Relaxed structures from a DFT study of these cases:
- methoxo(methyl)bis(methylcyclopentadienyl)hafnium adsorbed on a full inhibitor layer of (dimethylamino)trimethylsilane (bound by SiMe3(NMe2) → SiC5H14N* + ½ H2; 2.0 per nm²) on bare W(110)
- the reaction Hf(MeCp)2Me(OMe) → C14H19HfO* + H* (by C-H scission; Hf(MeCp)2Me(OMe) = methoxo(methyl)bis(methylcyclopentadienyl)hafnium) at a full inhibitor layer of (dimethylamino)trimethylsilane (bound by SiMe3(NMe2) → SiC5H14N* + ½ H2; 2.0 per nm²) on bare W(110)
- the reaction Hf(MeCp)2Me(OMe) → Hf(MeCp)2(OMe)* + Me* (Hf(MeCp)2Me(OMe) = methoxo(methyl)bis(methylcyclopentadienyl)hafnium) at a full inhibitor layer of (dimethylamino)trimethylsilane (bound by SiMe3(NMe2) → SiC5H14N* + ½ H2; 2.0 per nm²) on bare W(110)
- the reaction [C5H14NSi]* + Hf(MeCp)2Me(OMe) → Me* + [C5H14NSi]Hf(MeCp)2(OMe)* (Hf(MeCp)2Me(OMe) = methoxo(methyl)bis(methylcyclopentadienyl)hafnium) at a full inhibitor layer of (dimethylamino)trimethylsilane (bound by SiMe3(NMe2) → SiC5H14N* + ½ H2; 2.0 per nm²) on bare W(110)
- methoxo(methyl)bis(methylcyclopentadienyl)hafnium adsorbed on a full inhibitor layer of (dimethylamino)trimethylsilane (bound by SiMe3(NMe2) → SiC5H14N* + ½ H2; 2.0 per nm²), less one molecule per cell, on bare W(110)
- the reaction Hf(MeCp)2Me(OMe) → Hf(MeCp)2(OMe)* + Me* (Hf(MeCp)2Me(OMe) = methoxo(methyl)bis(methylcyclopentadienyl)hafnium) at a full inhibitor layer of (dimethylamino)trimethylsilane (bound by SiMe3(NMe2) → SiC5H14N* + ½ H2; 2.0 per nm²), less one molecule per cell, on bare W(110)

They can include metastable forms and reference structures, such as a clean host or a free molecule. Learned potentials proposed many of the starting structures, and made any amorphous part.

A slab (C29H62HfN3OSi3W84), relaxed in r2SCAN+rVV10 with the first 42 atoms held:
183
Lattice="12.9382 0 0 -5.9863 11.47 0 0 0 30" pbc="T T F"
W 3.862 0.273 6
W 11.586 0.819 6
W 6.373 1.365 6
W 1.159 1.912 6
W 8.883 2.458 6
W 3.669 3.004 6
W -1.545 3.55 6
W 6.179 4.096 6
W 0.965 4.643 6
W 8.69 5.189 6
W 3.476 5.735 6
W -1.738 6.281 6
W 5.986 6.827 6
W 0.772 7.374 6
W 8.497 7.92 6
W 3.283 8.466 6
W -1.931 9.012 6
W 5.793 9.558 6
W 0.579 10.104 6
W -4.635 10.651 6
W 3.09 11.197 6
W 0 0 8.235
W 7.724 0.546 8.235
W 2.51 1.092 8.235
W 10.235 1.639 8.235
W 5.021 2.185 8.235
W -0.193 2.731 8.235
W 7.531 3.277 8.235
W 2.317 3.823 8.235
W 10.042 4.37 8.235
W 4.828 4.916 8.235
W -0.386 5.462 8.235
W 7.338 6.008 8.235
W 2.124 6.554 8.235
W -3.09 7.101 8.235
W 4.635 7.647 8.235
W -0.579 8.193 8.235
W 7.145 8.739 8.235
W 1.931 9.285 8.235
W -3.283 9.832 8.235
W 4.441 10.378 8.235
W -0.772 10.924 8.235
W 8.876 2.478 10.445
W -4.622 10.641 10.434
W 3.873 0.277 10.478
W 11.588 0.818 10.478
W 6.372 1.366 10.485
W 1.158 1.889 10.463
W 3.674 3.007 10.459
W -1.527 3.546 10.489
W 6.176 4.111 10.479
W 0.953 4.626 10.489
W 8.692 5.19 10.487
W 3.472 5.738 10.455
W -1.739 6.27 10.479
W 5.986 6.834 10.469
W 0.777 7.373 10.489
W 8.495 7.906 10.476
W 3.288 8.48 10.49
W -1.916 9.017 10.469
W 5.809 9.567 10.463
W 0.579 10.097 10.479
W 3.079 11.186 10.491
W 7.749 0.536 12.605
W 2.471 1.1 12.589
W 10.236 1.615 12.592
W 2.356 3.798 12.594
W 4.842 4.902 12.61
W 2.139 6.52 12.611
W -3.078 7.106 12.627
W 4.632 7.652 12.595
W -0.596 8.194 12.604
W 7.131 8.767 12.616
W -3.304 9.857 12.597
W -5.977 11.462 12.649
W 5.06 2.196 12.68
W 7.561 3.255 12.656
W 9.975 4.395 12.689
W -0.373 5.437 12.696
W 7.319 6.062 12.726
W -0.807 10.952 12.701
W -0.191 2.77 12.777
W 1.928 9.268 12.796
W 4.415 10.358 12.789
C 11.425 0.431 14.129
H 10.853 1.388 14.463
C 5.373 0.782 14.594
C 8.929 3.816 14.631
H 4.973 1.834 14.739
H 7.867 3.389 14.703
C -0.36 3.91 14.799
H -0.034 4.997 14.796
H 1.195 1.716 14.896
H -1.443 3.946 15.015
H 2.241 3.908 14.977
H 3.154 7.177 15.044
H 11.792 0.129 15.115
H 4.651 0.165 15.148
H 6.323 0.796 15.13
N 7.266 6.178 15.127
H -2.736 7.329 15.135
N 1.9 8.888 15.082
Si 3.368 10.041 15.115
H 9.478 3.019 15.153
H 5.165 5.991 15.166
H 1.41 6.846 15.179
H 6.388 8.095 15.168
H 8.155 8.103 15.263
H 8.314 0.898 15.392
H 6.035 4.477 15.442
H 2.741 1.157 15.527
C 2.22 7.521 15.502
C 7.258 7.581 15.594
H -0.126 8.587 15.57
H 0.389 10.276 15.566
Si 8.741 5.312 15.71
C 6.042 5.548 15.662
C 1.742 1.486 15.82
H 3.679 3.257 15.758
C 0.695 9.271 15.827
H -1.851 6.062 15.939
C -2.82 6.561 15.918
C 8.753 0.129 16.034
C 2.69 3.671 15.956
H 1.222 0.679 16.328
H 4.684 8.259 16.416
H 9.625 0.583 16.513
H 2.78 4.611 16.496
C 4.418 9.308 16.533
Si 0.127 3.433 16.555
H 2.321 7.453 16.597
H 5.35 9.874 16.618
H -2.773 10.995 16.643
H 11.919 1.212 16.748
N 1.834 2.698 16.694
H 5.961 5.715 16.746
H 7.182 7.63 16.692
H 2.058 11.351 16.831
H -2.959 7.091 16.87
H 0.875 9.207 16.912
H 10.836 2.562 17.03
C -1.091 2.19 17.221
H -5.188 10.12 17.241
H 0.686 5.759 17.345
H 4.942 3.928 17.529
H 7.697 3.881 17.504
C 8.408 4.711 17.475
H 3.875 9.42 17.481
C 0.093 4.913 17.699
C -2.724 11.182 17.704
H -0.939 5.263 17.788
H 9.347 4.346 17.904
H 5.38 0.321 17.983
H 8.04 5.502 18.138
H -0.975 2.067 18.297
C -5.157 10.477 18.272
C 4.414 0.109 18.418
H 7.011 11.244 18.38
C 4.488 3.805 18.499
H 2.735 5.204 18.452
C -3.788 10.974 18.614
H 0.43 4.627 18.697
Hf 2.78 2.004 18.793
H 7.499 9.641 18.917
C 3.321 4.471 18.984
H 5.839 2.348 19.477
C 4.965 2.978 19.528
O 1.043 2.168 19.641
C 4.077 0.122 19.792
C -3.273 11.24 19.913
C 3.093 4.068 20.314
H -0.129 0.696 20.493
H 4.741 0.36 20.607
C 0.149 1.75 20.624
H -0.766 2.351 20.582
C 4.075 3.1 20.632
H 1.052 4.587 20.74
H -3.827 11.165 20.838
C 2.027 4.565 21.228
H 0.581 1.865 21.626
H 4.164 2.596 21.584
H 2.256 5.582 21.557
H 1.948 3.938 22.116

A slab (C24H48HfN2OSi2W84), relaxed in r2SCAN+rVV10 with the first 42 atoms held:
162
Lattice="12.9382 0 0 -5.9863 11.47 0 0 0 27.5" pbc="T T F"
W 3.862 0.273 6
W 11.586 0.819 6
W 6.373 1.365 6
W 1.159 1.912 6
W 8.883 2.458 6
W 3.669 3.004 6
W -1.545 3.55 6
W 6.179 4.096 6
W 0.965 4.643 6
W 8.69 5.189 6
W 3.476 5.735 6
W -1.738 6.281 6
W 5.986 6.827 6
W 0.772 7.374 6
W 8.497 7.92 6
W 3.283 8.466 6
W -1.931 9.012 6
W 5.793 9.558 6
W 0.579 10.104 6
W -4.635 10.651 6
W 3.09 11.197 6
W 0 0 8.235
W 7.724 0.546 8.235
W 2.51 1.092 8.235
W 10.235 1.639 8.235
W 5.021 2.185 8.235
W -0.193 2.731 8.235
W 7.531 3.277 8.235
W 2.317 3.823 8.235
W 10.042 4.37 8.235
W 4.828 4.916 8.235
W -0.386 5.462 8.235
W 7.338 6.008 8.235
W 2.124 6.554 8.235
W -3.09 7.101 8.235
W 4.635 7.647 8.235
W -0.579 8.193 8.235
W 7.145 8.739 8.235
W 1.931 9.285 8.235
W -3.283 9.832 8.235
W 4.441 10.378 8.235
W -0.772 10.924 8.235
W -1.544 3.558 10.449
W 5.8 9.549 10.439
W 3.874 0.269 10.462
W 11.589 0.83 10.473
W 6.371 1.383 10.468
W 1.163 1.923 10.473
W 8.887 2.467 10.488
W 3.664 2.989 10.484
W 6.187 4.115 10.472
W 0.956 4.635 10.479
W 8.686 5.186 10.489
W 3.464 5.719 10.473
W -1.743 6.266 10.48
W 5.975 6.827 10.47
W 0.78 7.388 10.478
W 8.488 7.904 10.471
W 3.279 8.471 10.483
W -1.935 9.016 10.461
W 0.585 10.112 10.492
W -4.624 10.669 10.471
W 3.077 11.188 10.473
W 10.259 1.649 12.592
W 5.095 2.179 12.594
W 4.805 4.914 12.608
W -0.417 5.466 12.609
W 2.101 6.55 12.623
W -3.107 7.088 12.632
W 4.59 7.671 12.599
W -0.587 8.195 12.617
W 7.143 8.761 12.599
W -3.262 9.791 12.598
W 4.437 10.362 12.622
W -0.747 10.922 12.61
W -5.955 11.423 12.614
W 7.77 0.521 12.673
W -0.214 2.742 12.713
W 7.56 3.268 12.676
W 2.322 3.821 12.735
W 9.992 4.394 12.736
W 7.294 6.063 12.734
W 2.528 1.071 12.76
W 1.879 9.247 12.817
C 9.439 0.291 14.32
H 4.257 10.919 14.511
C 0.876 0.915 14.585
H 7.927 3.387 14.748
C 8.956 3.882 14.687
H 9.99 1.161 14.772
C 0.175 2.226 14.812
C 2.583 2.494 14.808
C 1.284 3.249 14.796
C 2.327 1.04 14.927
H -5.623 11.46 14.904
H 5.038 5.723 15.11
N 7.117 6.122 15.12
H -2.985 7.492 15.091
H 3.481 2.931 15.223
H 9.558 3.147 15.24
H 1.184 4.256 15.184
H 7.74 8.154 15.224
N 1.88 9.394 15.209
H -0.771 2.336 15.336
H 5.989 7.898 15.288
H 6.141 0.856 15.448
H 6.054 4.297 15.416
H 2.582 7.414 15.392
H -0.205 9.769 15.403
H 4.183 0.133 15.476
H 0.256 8.067 15.461
H 3.844 8.64 15.475
H -3.173 10.506 15.484
C 5.948 5.363 15.622
C 6.954 7.506 15.622
C 3.128 0.055 15.742
Si 8.657 5.389 15.743
Si 2.336 11.1 15.67
C 2.826 8.405 15.786
C 0.545 9.074 15.777
C -3.031 6.771 15.921
H -2.021 6.383 16.044
H -1.085 4.529 16.089
C 6.888 0.687 16.221
H 1.083 6.048 16.418
H 7.309 1.665 16.484
H 5.818 5.521 16.701
H 6.985 7.537 16.722
H 3.032 0.18 16.826
H -3.283 7.346 16.82
H 2.762 8.39 16.881
H 0.572 9.11 16.877
Hf 0.991 2.345 17.035
H 6.424 0.27 17.12
C -0.783 4.146 17.057
H 4.327 10.448 17.085
H -5.079 10.96 17.129
H 4.707 2.131 17.198
C 3.381 10.971 17.232
H 10.741 2.461 17.384
H 12.231 0.115 17.474
C 8.333 4.832 17.517
C 1.198 5.772 17.468
C 0.36 0.281 17.649
H 9.597 0.512 17.582
H 4.301 3.808 17.615
H 7.673 3.963 17.575
C -1.36 3.051 17.731
H 2.255 5.56 17.651
O 2.759 2.456 17.772
C 0.325 4.611 17.814
C 4.114 2.759 17.874
H 9.285 4.557 17.979
H 2.841 10.474 18.043
H 7.899 5.628 18.13
H 0.932 6.65 18.064
H 0.526 0.135 18.723
H 4.469 2.593 18.897
C -0.618 2.825 18.912
C 0.412 3.791 18.968
H -0.798 2.044 19.634
H 1.17 3.868 19.734

A slab (C24H48HfN2OSi2W84), relaxed in r2SCAN+rVV10 with the first 42 atoms held:
162
Lattice="12.9382 0 0 -5.9863 11.47 0 0 0 27.5" pbc="T T F"
W 3.862 0.273 6
W 11.586 0.819 6
W 6.373 1.365 6
W 1.159 1.912 6
W 8.883 2.458 6
W 3.669 3.004 6
W -1.545 3.55 6
W 6.179 4.096 6
W 0.965 4.643 6
W 8.69 5.189 6
W 3.476 5.735 6
W -1.738 6.281 6
W 5.986 6.827 6
W 0.772 7.374 6
W 8.497 7.92 6
W 3.283 8.466 6
W -1.931 9.012 6
W 5.793 9.558 6
W 0.579 10.104 6
W -4.635 10.651 6
W 3.09 11.197 6
W 0 0 8.235
W 7.724 0.546 8.235
W 2.51 1.092 8.235
W 10.235 1.639 8.235
W 5.021 2.185 8.235
W -0.193 2.731 8.235
W 7.531 3.277 8.235
W 2.317 3.823 8.235
W 10.042 4.37 8.235
W 4.828 4.916 8.235
W -0.386 5.462 8.235
W 7.338 6.008 8.235
W 2.124 6.554 8.235
W -3.09 7.101 8.235
W 4.635 7.647 8.235
W -0.579 8.193 8.235
W 7.145 8.739 8.235
W 1.931 9.285 8.235
W -3.283 9.832 8.235
W 4.441 10.378 8.235
W -0.772 10.924 8.235
W 3.886 0.266 10.447
W 5.805 9.552 10.45
W 11.585 0.82 10.472
W 6.369 1.386 10.467
W 1.158 1.931 10.474
W 8.885 2.463 10.486
W 3.659 2.994 10.498
W -1.554 3.553 10.453
W 6.18 4.112 10.482
W 0.959 4.636 10.472
W 8.684 5.185 10.491
W 3.462 5.718 10.477
W -1.743 6.265 10.474
W 5.978 6.828 10.473
W 0.782 7.387 10.479
W 8.488 7.904 10.476
W 3.283 8.474 10.48
W -1.936 9.011 10.461
W 0.589 10.109 10.49
W -4.629 10.669 10.473
W 3.079 11.19 10.477
W 0.023 0.007 12.641
W 10.278 1.652 12.611
W 5.07 2.19 12.642
W 4.817 4.934 12.599
W -0.412 5.478 12.606
W 2.107 6.548 12.614
W -3.105 7.083 12.628
W 4.592 7.671 12.607
W -0.587 8.187 12.619
W 7.138 8.778 12.602
W -3.266 9.789 12.618
W 4.439 10.364 12.627
W -0.739 10.905 12.59
W 7.762 0.517 12.664
W 2.58 1.022 12.698
W -0.191 2.733 12.654
W 7.555 3.26 12.664
W 10.008 4.386 12.728
W 7.31 6.062 12.75
W 2.293 3.843 12.807
W 1.884 9.238 12.821
C 9.407 0.297 14.3
C 1.045 1.288 14.491
H 4.198 10.908 14.516
C 0.928 2.817 14.628
C 8.95 3.799 14.649
C 3.232 2.126 14.693
H 7.91 3.316 14.702
C 2.446 0.887 14.823
H 9.981 1.146 14.764
H 2.653 4.35 14.832
H 0.264 0.663 14.953
C 2.331 3.291 15.033
H 4.25 2.143 15.096
H 5.076 5.76 15.142
H 9.539 3.05 15.194
H 0.08 3.239 15.201
N 7.163 6.076 15.151
H -2.895 7.354 15.178
N 1.908 9.396 15.21
H 6.116 7.898 15.348
H 7.875 8.071 15.311
H 5.918 0.543 15.439
H 6.032 4.286 15.398
H 2.71 7.462 15.41
H -0.196 9.64 15.4
H -3.744 10.3 15.385
H 0.374 7.975 15.496
H 3.913 8.749 15.473
C 5.97 5.348 15.641
Si 2.278 11.126 15.648
Si 8.685 5.278 15.737
C 7.057 7.453 15.686
H -2.15 10.989 15.71
C -3.221 11.204 15.728
H 0.561 5.739 15.78
C 2.909 8.467 15.793
C 0.597 9.003 15.789
H -1.933 6.094 15.909
C -2.916 6.567 15.945
C 6.737 0.603 16.154
H 7.013 1.659 16.241
H 5.852 5.474 16.726
H 11.827 1.892 16.825
C 0.778 5.431 16.798
H 7.072 7.451 16.787
H -3.516 11.393 16.768
H -3.028 7.062 16.917
H 2.848 8.462 16.888
H 0.624 9.06 16.888
H 2.969 5.824 16.963
H 6.405 0.254 17.137
Hf 1.527 3.062 17.123
H 4.304 10.679 17.086
H 0.067 0.65 17.234
C 3.314 11.12 17.218
C -0.231 1.685 17.446
C 2.056 5.465 17.416
H 9.453 0.688 17.531
H 7.63 3.841 17.523
H -1.169 4.643 17.537
C 8.365 4.65 17.49
C -0.124 4.849 17.712
H 9.301 4.248 17.893
O 2.925 2.094 17.984
H 2.815 10.604 18.043
H 4.967 2.07 18.189
H 8.036 5.438 18.174
H 4.141 0.534 18.506
H -0.567 1.705 18.49
C 4.068 1.621 18.623
C 1.947 4.923 18.719
C 0.598 4.52 18.889
H 4.009 4.647 19.253
H 4.044 1.852 19.693
C 3.042 4.818 19.729
H 0.191 4.043 19.769
H 3.118 5.74 20.311
H 2.86 4 20.428

A slab (C10H28N2Si2W84), relaxed in r2SCAN+rVV10 with the first 42 atoms held:
126
Lattice="12.9382 0 0 -5.9863 11.47 0 0 0 25" pbc="T T F"
W 3.862 0.273 6
W 11.586 0.819 6
W 6.373 1.365 6
W 1.159 1.912 6
W 8.883 2.458 6
W 3.669 3.004 6
W -1.545 3.55 6
W 6.179 4.096 6
W 0.965 4.643 6
W 8.69 5.189 6
W 3.476 5.735 6
W -1.738 6.281 6
W 5.986 6.827 6
W 0.772 7.374 6
W 8.497 7.92 6
W 3.283 8.466 6
W -1.931 9.012 6
W 5.793 9.558 6
W 0.579 10.104 6
W -4.635 10.651 6
W 3.09 11.197 6
W 0 0 8.235
W 7.724 0.546 8.235
W 2.51 1.092 8.235
W 10.235 1.639 8.235
W 5.021 2.185 8.235
W -0.193 2.731 8.235
W 7.531 3.277 8.235
W 2.317 3.823 8.235
W 10.042 4.37 8.235
W 4.828 4.916 8.235
W -0.386 5.462 8.235
W 7.338 6.008 8.235
W 2.124 6.554 8.235
W -3.09 7.101 8.235
W 4.635 7.647 8.235
W -0.579 8.193 8.235
W 7.145 8.739 8.235
W 1.931 9.285 8.235
W -3.283 9.832 8.235
W 4.441 10.378 8.235
W -0.772 10.924 8.235
W 5.805 9.55 10.448
W 3.866 0.271 10.473
W 11.582 0.816 10.474
W 6.367 1.378 10.46
W 1.163 1.913 10.472
W 8.884 2.459 10.487
W 3.67 3.001 10.47
W -1.538 3.55 10.468
W 6.185 4.113 10.478
W 0.961 4.643 10.471
W 8.687 5.184 10.489
W 3.471 5.728 10.468
W -1.745 6.268 10.473
W 5.98 6.828 10.47
W 0.778 7.384 10.483
W 8.49 7.907 10.479
W 3.28 8.468 10.479
W -1.932 9.015 10.466
W 0.583 10.109 10.487
W -4.632 10.658 10.47
W 3.074 11.184 10.473
W 0.028 0.015 12.627
W 2.52 1.097 12.647
W 10.27 1.634 12.625
W 5.055 2.177 12.617
W -0.197 2.724 12.638
W 2.314 3.813 12.638
W 4.803 4.911 12.616
W -0.4 5.442 12.631
W 2.118 6.536 12.624
W -3.102 7.091 12.622
W 4.595 7.662 12.604
W -0.601 8.185 12.62
W 7.13 8.768 12.607
W -3.281 9.832 12.625
W 4.432 10.351 12.621
W -0.763 10.924 12.626
W 7.757 0.509 12.664
W 7.553 3.255 12.663
W 10.002 4.374 12.731
W 7.307 6.058 12.743
W 1.878 9.228 12.808
C 9.387 0.265 14.313
H 4.164 10.871 14.524
C 8.936 3.78 14.64
H 7.898 3.303 14.708
H 9.956 1.099 14.801
H 5.096 5.797 15.141
N 7.194 6.083 15.13
H 9.533 3.033 15.178
H -2.781 7.273 15.17
N 1.879 9.338 15.189
H 6.176 7.922 15.334
H 7.94 8.068 15.304
H 5.83 0.473 15.424
H 6.032 4.31 15.381
H 2.671 7.397 15.439
H 3.886 8.681 15.449
H -0.236 9.549 15.371
H 0.37 7.889 15.482
C 5.989 5.372 15.626
Si 2.22 11.077 15.636
Si 8.696 5.259 15.739
C 7.11 7.462 15.67
C 2.882 8.414 15.783
C 0.568 8.928 15.763
C -2.866 6.504 15.95
H -1.907 5.979 15.967
C 6.665 0.542 16.121
H 6.931 1.602 16.19
H 5.88 5.494 16.71
H 7.121 7.455 16.77
H -2.994 7.025 16.905
H 2.835 8.439 16.878
H 0.588 8.998 16.86
H 6.344 0.212 17.114
H 4.235 10.64 17.082
C 3.246 11.083 17.212
H 9.376 0.655 17.515
H 7.627 3.829 17.518
C 8.361 4.636 17.485
H 9.3 4.244 17.888
H 2.747 10.574 18.041
H 8.029 5.427 18.163

A slab (C24H48HfN2OSi2W84), relaxed in r2SCAN+rVV10 with the first 42 atoms held:
162
Lattice="12.9382 0 0 -5.9863 11.47 0 0 0 27.5" pbc="T T F"
W 3.862 0.273 6
W 11.586 0.819 6
W 6.373 1.365 6
W 1.159 1.912 6
W 8.883 2.458 6
W 3.669 3.004 6
W -1.545 3.55 6
W 6.179 4.096 6
W 0.965 4.643 6
W 8.69 5.189 6
W 3.476 5.735 6
W -1.738 6.281 6
W 5.986 6.827 6
W 0.772 7.374 6
W 8.497 7.92 6
W 3.283 8.466 6
W -1.931 9.012 6
W 5.793 9.558 6
W 0.579 10.104 6
W -4.635 10.651 6
W 3.09 11.197 6
W 0 0 8.235
W 7.724 0.546 8.235
W 2.51 1.092 8.235
W 10.235 1.639 8.235
W 5.021 2.185 8.235
W -0.193 2.731 8.235
W 7.531 3.277 8.235
W 2.317 3.823 8.235
W 10.042 4.37 8.235
W 4.828 4.916 8.235
W -0.386 5.462 8.235
W 7.338 6.008 8.235
W 2.124 6.554 8.235
W -3.09 7.101 8.235
W 4.635 7.647 8.235
W -0.579 8.193 8.235
W 7.145 8.739 8.235
W 1.931 9.285 8.235
W -3.283 9.832 8.235
W 4.441 10.378 8.235
W -0.772 10.924 8.235
W 6.355 1.373 10.448
W -1.554 3.556 10.45
W 3.858 0.268 10.457
W 11.577 0.823 10.461
W 1.16 1.931 10.486
W 8.873 2.465 10.46
W 3.664 2.995 10.498
W 6.168 4.115 10.483
W 0.965 4.635 10.473
W 8.676 5.192 10.481
W 3.465 5.713 10.498
W -1.742 6.268 10.458
W 5.993 6.839 10.487
W 0.784 7.383 10.484
W 8.497 7.91 10.487
W 3.287 8.468 10.482
W -1.924 9.017 10.468
W 5.809 9.557 10.464
W 0.614 10.091 10.462
W -4.638 10.658 10.49
W 3.082 11.179 10.462
W 7.752 0.502 12.625
W 10.251 1.684 12.572
W -0.202 2.739 12.639
W 7.541 3.213 12.619
W 4.835 4.899 12.619
W -0.396 5.438 12.599
W 2.141 6.526 12.605
W -3.104 7.084 12.612
W 4.631 7.663 12.608
W -0.606 8.185 12.593
W 4.355 10.389 12.618
W -0.74 10.915 12.584
W 12.915 0.033 12.679
W 2.575 1.049 12.699
W 5.05 2.162 12.669
W 10.027 4.392 12.671
W 7.1 8.791 12.724
W -3.285 9.796 12.667
W 7.355 6.061 12.786
W 2.296 3.768 12.861
W 1.921 9.264 12.859
C 4.37 0.563 14.424
C 2.81 10.8 14.415
H -0.834 11.11 14.436
C 9.052 3.515 14.505
H 3.945 10.979 14.535
H 8.369 0.382 14.591
H 7.954 3.188 14.6
C 7.01 10.016 14.591
H -2.97 10.245 14.555
H 6.914 11.171 14.636
C -3.024 11.433 14.573
H 1.527 6.333 14.859
H -0.461 7.638 14.902
H 9.544 2.66 15.001
O 2.223 3.677 15.035
Hf 1.105 1.933 15.163
H 6.026 4.409 15.219
N 7.467 5.941 15.217
H 3.114 7.102 15.196
N 1.473 8.423 15.194
H 6.125 9.726 15.155
H -5.046 9.87 15.214
H -2.581 6.992 15.251
H 5.389 6.035 15.42
H -1.486 3.563 15.506
C 2.059 7.11 15.457
H 8.41 7.821 15.515
H -0.426 9.33 15.482
H 11.122 0.899 15.609
H 6.167 2.681 15.554
H 4.192 3.602 15.608
C 0.055 8.36 15.568
Si 8.926 4.959 15.694
C 6.204 5.362 15.707
H 6.659 7.808 15.707
C 4.679 1.155 15.756
H -1.636 5.645 15.838
H 6.814 1.119 15.898
C 3.256 4.062 15.921
H 3.37 5.145 15.907
C 7.571 7.25 15.9
H 4.61 8.593 15.887
Si 2.419 9.761 15.899
C 2.508 0.304 15.966
C -2.593 6.152 15.953
C 5.973 1.777 16.129
C 11.806 1.477 16.213
C -0.959 2.887 16.157
H 1.938 6.816 16.508
H -4.023 11.032 16.542
C 3.633 0.956 16.599
H 0.511 5.255 16.574
H -0.075 7.973 16.59
C 3.998 9.097 16.638
H 6.201 5.238 16.8
H 3.024 3.728 16.938
H -2.649 6.559 16.97
H 7.672 7.114 16.988
H 4.581 9.929 17.045
C 0.027 3.249 17.108
H 0.429 10.809 17.066
C -0.221 0.968 17.153
H 5.993 2.017 17.196
C 1.447 10.507 17.309
H 7.852 3.459 17.406
C 8.624 4.229 17.403
H 6.869 11.396 17.4
C 0.4 4.645 17.469
H 3.803 8.397 17.453
H 3.63 1.288 17.633
C 0.507 2.058 17.694
H 9.559 3.756 17.724
H 1.972 11.375 17.717
H 1.331 4.687 18.034
H -0.382 5.1 18.083
H 1.39 9.757 18.105
H 8.366 4.982 18.154
H 1.282 1.994 18.446

A slab (C24H48HfN2OSi2W84), relaxed in r2SCAN+rVV10 with the first 42 atoms held:
162
Lattice="12.9382 0 0 -5.9863 11.47 0 0 0 27.5" pbc="T T F"
W 3.862 0.273 6
W 11.586 0.819 6
W 6.373 1.365 6
W 1.159 1.912 6
W 8.883 2.458 6
W 3.669 3.004 6
W -1.545 3.55 6
W 6.179 4.096 6
W 0.965 4.643 6
W 8.69 5.189 6
W 3.476 5.735 6
W -1.738 6.281 6
W 5.986 6.827 6
W 0.772 7.374 6
W 8.497 7.92 6
W 3.283 8.466 6
W -1.931 9.012 6
W 5.793 9.558 6
W 0.579 10.104 6
W -4.635 10.651 6
W 3.09 11.197 6
W 0 0 8.235
W 7.724 0.546 8.235
W 2.51 1.092 8.235
W 10.235 1.639 8.235
W 5.021 2.185 8.235
W -0.193 2.731 8.235
W 7.531 3.277 8.235
W 2.317 3.823 8.235
W 10.042 4.37 8.235
W 4.828 4.916 8.235
W -0.386 5.462 8.235
W 7.338 6.008 8.235
W 2.124 6.554 8.235
W -3.09 7.101 8.235
W 4.635 7.647 8.235
W -0.579 8.193 8.235
W 7.145 8.739 8.235
W 1.931 9.285 8.235
W -3.283 9.832 8.235
W 4.441 10.378 8.235
W -0.772 10.924 8.235
W -1.556 3.562 10.446
W 3.861 0.267 10.457
W 11.572 0.81 10.472
W 6.358 1.371 10.451
W 1.162 1.943 10.477
W 8.876 2.464 10.461
W 3.664 2.991 10.498
W 6.171 4.107 10.486
W 0.964 4.641 10.467
W 8.673 5.189 10.487
W 3.464 5.712 10.493
W -1.748 6.27 10.461
W 5.985 6.833 10.484
W 0.784 7.384 10.485
W 8.5 7.908 10.473
W 3.289 8.476 10.505
W -1.923 9.018 10.467
W 5.796 9.56 10.464
W 0.617 10.091 10.466
W -4.636 10.661 10.472
W 3.081 11.173 10.468
W 7.777 0.501 12.614
W 10.255 1.683 12.555
W -0.215 2.77 12.627
W 7.536 3.212 12.633
W 4.826 4.878 12.622
W -0.406 5.448 12.598
W 2.129 6.517 12.607
W -3.114 7.088 12.611
W 4.608 7.595 12.615
W -0.607 8.192 12.595
W 7.085 8.765 12.641
W -0.74 10.906 12.585
W -0.005 0.108 12.67
W 2.568 1.035 12.692
W 5.048 2.157 12.672
W 10.012 4.398 12.689
W -3.316 9.792 12.666
W 4.443 10.347 12.736
W 7.33 6.062 12.781
W 2.293 3.771 12.866
W 1.953 9.27 12.88
C 6.173 10.168 14.283
C 4.33 0.533 14.429
H -0.827 11.117 14.442
C 8.996 3.59 14.546
H 6.893 9.316 14.546
H -2.965 10.163 14.522
C 2.714 10.829 14.461
H 6.844 11.131 14.544
C -3.043 11.359 14.525
H 8.235 0.399 14.612
H 7.897 3.273 14.635
H 3.812 11.082 14.594
H -0.436 7.549 14.843
H 1.586 6.313 14.889
H 9.485 2.736 15.043
O 2.208 3.668 15.026
Hf 1.072 1.924 15.149
N 1.458 8.402 15.2
H 5.563 10.176 15.19
H 6.044 4.437 15.303
N 7.43 6.017 15.254
H -2.629 7.06 15.27
H 3.138 7.131 15.258
H 5.343 6.045 15.405
H -0.479 9.247 15.42
H 6.031 2.665 15.537
H -1.498 3.6 15.5
C 2.077 7.11 15.492
H 8.324 7.933 15.519
C 0.031 8.293 15.525
H 11.056 0.952 15.576
H 4.18 3.624 15.58
Si 8.883 5.031 15.729
C 6.176 5.42 15.744
C 4.568 1.125 15.772
H -1.676 5.71 15.845
H 6.579 7.849 15.812
C 2.411 0.207 15.893
C 3.236 4.045 15.92
C 7.526 7.326 15.941
Si 2.313 9.781 15.935
H 6.694 1.147 16.017
H 3.323 5.13 15.952
C -2.631 6.22 15.973
C -0.981 2.908 16.144
H 4.537 8.64 16.102
C 11.757 1.502 16.186
C 5.829 1.798 16.168
H -4.125 10.901 16.423
H 1.935 6.825 16.543
H -0.124 7.902 16.541
C 3.497 0.885 16.578
H 0.508 5.249 16.584
H 6.154 5.349 16.841
C 3.868 9.174 16.778
H 3.022 3.664 16.925
H -2.671 6.627 16.991
H 7.688 7.188 17.02
H 0.245 10.774 17.019
C -0.279 0.965 17.12
C 0.01 3.242 17.099
H 5.801 2.109 17.215
H 4.409 10.025 17.204
C 1.255 10.482 17.306
H 7.798 3.544 17.444
C 8.58 4.306 17.442
H 6.79 11.39 17.365
C 0.4 4.63 17.473
H 3.447 1.218 17.61
H 3.618 8.502 17.604
C 0.467 2.037 17.675
H 9.509 3.82 17.758
H 1.743 11.348 17.761
H 1.337 4.657 18.031
H -0.373 5.084 18.1
H 1.17 9.713 18.081
H 8.332 5.058 18.196
H 1.235 1.952 18.43
